Relaxed structures: Pnma LaInO3(001) on Pn-3m Cu2O(110)

1 cell of LaInO3(001) on 2 of Cu2O(110), with [100] along [1-10]; the film is strained by +3.1% and +0.9% in the plane and −2.0% along its normal. The learned potential PET-MAD placed the film on the substrate, for up to three pairs of terminations. DFT then relaxed up to 6 Å on each side of the interface, with the rest of the substrate held and the rest of the film rigid, and the same atoms of each slab alone.

The interface (64 Cu, 14 In, 14 La and 74 O atoms), relaxed in r2SCAN+rVV10:
166
Lattice="0 5.996 0 -8.4796 0 0 0 0 56" pbc="T T F"
Cu -6.662 3.002 6.918
Cu -2.422 3.002 6.918
O -6.235 0.005 7.6
O -1.995 0.005 7.6
O -8.43 3.002 7.571
O -4.191 3.002 7.571
Cu -5.117 1.411 7.729
Cu -0.877 1.411 7.729
Cu -5.115 4.595 7.733
Cu -0.875 4.595 7.733
Cu -7.337 0.005 9.047
Cu -3.097 0.005 9.047
Cu -7.556 2.997 9.234
Cu -3.316 2.997 9.234
O -8.429 0.005 10.547
O -4.189 0.005 10.547
Cu -5.24 1.518 10.59
Cu -1 1.518 10.59
O -6.327 3.004 10.614
O -2.087 3.004 10.614
Cu -5.236 4.486 10.585
Cu -0.996 4.486 10.585
Cu -7.42 0 12.069
Cu -3.18 0 12.069
Cu -7.42 2.998 12.069
Cu -3.18 2.998 12.069
O -6.36 0 13.568
O -2.12 0 13.568
Cu -5.3 1.499 13.568
Cu -1.06 1.499 13.568
O -4.24 2.998 13.568
O 0 2.998 13.568
Cu -5.3 4.497 13.568
Cu -1.06 4.497 13.568
Cu -7.42 0 15.067
Cu -3.18 0 15.067
Cu -7.42 2.998 15.067
Cu -3.18 2.998 15.067
O -4.24 0 16.566
O 0 0 16.566
Cu -5.3 1.499 16.566
Cu -1.06 1.499 16.566
O -6.36 2.998 16.566
O -2.12 2.998 16.566
Cu -5.3 4.497 16.566
Cu -1.06 4.497 16.566
Cu -7.42 0 18.065
Cu -3.18 0 18.065
Cu -7.42 2.998 18.065
Cu -3.18 2.998 18.065
O -6.36 0 19.564
O -2.12 0 19.564
Cu -5.3 1.499 19.564
Cu -1.06 1.499 19.564
O -4.24 2.998 19.564
O 0 2.998 19.564
Cu -5.3 4.497 19.564
Cu -1.06 4.497 19.564
Cu -7.42 0 21.063
Cu -3.18 0 21.063
Cu -7.42 2.998 21.063
Cu -3.18 2.998 21.063
O -4.24 0 22.562
O 0 0 22.562
Cu -5.3 1.499 22.562
Cu -1.06 1.499 22.562
O -6.36 2.998 22.562
O -2.12 2.998 22.562
Cu -5.3 4.497 22.562
Cu -1.06 4.497 22.562
Cu -7.42 0 24.061
Cu -3.18 0 24.061
Cu -7.42 2.998 24.061
Cu -3.18 2.998 24.061
O -1.975 0.053 25.434
Cu -5.271 1.453 25.488
Cu -0.961 1.572 25.501
Cu -5.292 4.431 25.522
O -6.343 5.95 25.527
O -4.196 2.946 25.587
O -8.372 3.049 25.64
Cu -0.96 4.53 25.557
Cu -3.22 5.948 26.758
Cu -7.585 0.071 26.893
Cu -3.355 2.983 27.238
Cu -7.536 2.92 27.282
O -4.591 5.837 27.947
O -0.291 0.135 28.323
Cu -5.531 4.218 28.313
Cu -5.612 1.343 28.351
Cu -1.395 4.59 28.432
Cu -1.361 1.61 28.536
O -2.453 3.058 28.85
O -6.632 2.762 28.878
Cu -3.502 0.211 29.384
Cu -7.311 5.704 29.426
O -5.906 4.926 30.451
O -0.728 4.497 30.684
O -3.069 0.17 31.173
La -2.956 3.614 31.152
La -7.362 3.23 31.292
In -0.929 0.37 31.588
In -5.269 0.495 31.614
O -7.384 0.907 32.063
O -4.789 2.444 32.293
O -1.495 2.29 32.441
O -1.346 5.418 33.417
O -4.883 5.454 33.38
O -7.337 3.773 33.606
La -3.088 0.811 34.176
In -5.213 3.498 34.205
In -0.979 3.482 34.231
La -7.344 0.117 34.433
O -3.108 3.203 34.828
O -5.727 1.71 35.341
O -0.456 1.716 35.368
O -5.734 4.656 35.98
O -0.438 4.671 35.972
O -3.096 0.211 36.437
La -7.321 3.122 36.955
In -5.21 0.473 37.066
In -0.971 0.475 37.066
La -3.099 3.822 37.182
O -7.324 0.737 37.697
O -4.692 2.289 38.154
O -1.504 2.271 38.165
O -4.688 5.284 38.782
O -1.501 5.271 38.775
O -7.325 3.732 39.24
La -3.096 0.826 39.756
In -5.211 3.472 39.872
In -0.971 3.474 39.872
La -7.322 0.124 39.982
O -3.098 3.211 40.502
O -5.73 1.656 40.956
O -0.441 1.672 40.965
O -5.734 4.656 41.588
O -0.438 4.671 41.581
O -3.096 0.211 42.045
La -7.321 3.122 42.563
In -5.21 0.473 42.674
In -0.971 0.475 42.675
La -3.099 3.822 42.791
O -7.324 0.737 43.305
O -4.692 2.289 43.762
O -1.504 2.271 43.773
O -4.646 5.25 44.373
O -1.537 5.246 44.371
O -7.333 3.754 44.875
La -3.088 0.827 45.339
In -5.221 3.488 45.492
In -0.963 3.486 45.488
La -7.331 0.121 45.644
O -3.092 3.153 46.135
O -5.61 1.591 46.373
O -0.573 1.593 46.379
O -5.693 4.657 47.266
O -0.499 4.654 47.27
O -3.094 0.074 47.901
In -5.206 0.554 48.198
In -0.978 0.552 48.201
La -7.332 3.053 48.314
La -3.086 3.523 48.389
O -7.333 0.705 48.521
O -4.997 2.427 49.1
O -1.181 2.423 49.107

The strained slab of Pnma LaInO3(001) alone (14 In, 14 La and 42 O atoms), relaxed in r2SCAN+rVV10:
70
Lattice="0 5.996 0 -8.4796 0 0 0 0 32" pbc="T T F"
O -5.423 4.487 6.772
O -0.753 4.487 6.77
O -3.088 0.207 7.309
La -7.327 3.39 7.468
La -3.084 3.851 7.587
In -5.21 0.367 7.671
In -0.966 0.367 7.671
O -7.328 0.873 7.947
O -4.721 2.262 8.601
O -1.453 2.262 8.603
O -4.82 5.349 9.497
O -1.365 5.344 9.491
O -7.328 3.768 9.739
La -3.089 0.808 10.248
In -5.208 3.446 10.374
In -0.967 3.447 10.379
La -7.328 0.12 10.522
O -3.088 3.184 10.97
O -5.76 1.674 11.485
O -0.414 1.678 11.489
O -5.731 4.639 12.107
O -0.435 4.654 12.099
O -3.094 0.194 12.563
La -7.318 3.105 13.082
In -5.207 0.456 13.193
In -0.968 0.458 13.193
La -3.096 3.805 13.309
O -7.321 0.72 13.823
O -4.69 2.272 14.281
O -1.502 2.254 14.292
O -4.685 5.268 14.908
O -1.498 5.254 14.902
O -7.322 3.715 15.367
La -3.094 0.809 15.883
In -5.209 3.455 15.999
In -0.969 3.457 15.999
La -7.319 0.107 16.108
O -3.095 3.194 16.628
O -5.728 1.639 17.083
O -0.439 1.655 17.092
O -5.731 4.639 17.715
O -0.435 4.654 17.707
O -3.094 0.194 18.172
La -7.318 3.105 18.69
In -5.207 0.456 18.801
In -0.968 0.458 18.801
La -3.096 3.805 18.917
O -7.321 0.72 19.432
O -4.69 2.272 19.889
O -1.502 2.254 19.9
O -4.644 5.233 20.5
O -1.534 5.229 20.498
O -7.331 3.737 21.002
La -3.086 0.81 21.466
In -5.219 3.471 21.619
In -0.96 3.469 21.615
La -7.329 0.104 21.771
O -3.09 3.136 22.261
O -5.607 1.574 22.5
O -0.57 1.576 22.506
O -5.69 4.64 23.393
O -0.496 4.637 23.396
O -3.092 0.057 24.028
In -5.203 0.537 24.325
In -0.975 0.535 24.328
La -7.329 3.036 24.441
La -3.084 3.506 24.516
O -7.33 0.688 24.648
O -4.995 2.41 25.227
O -1.179 2.406 25.234
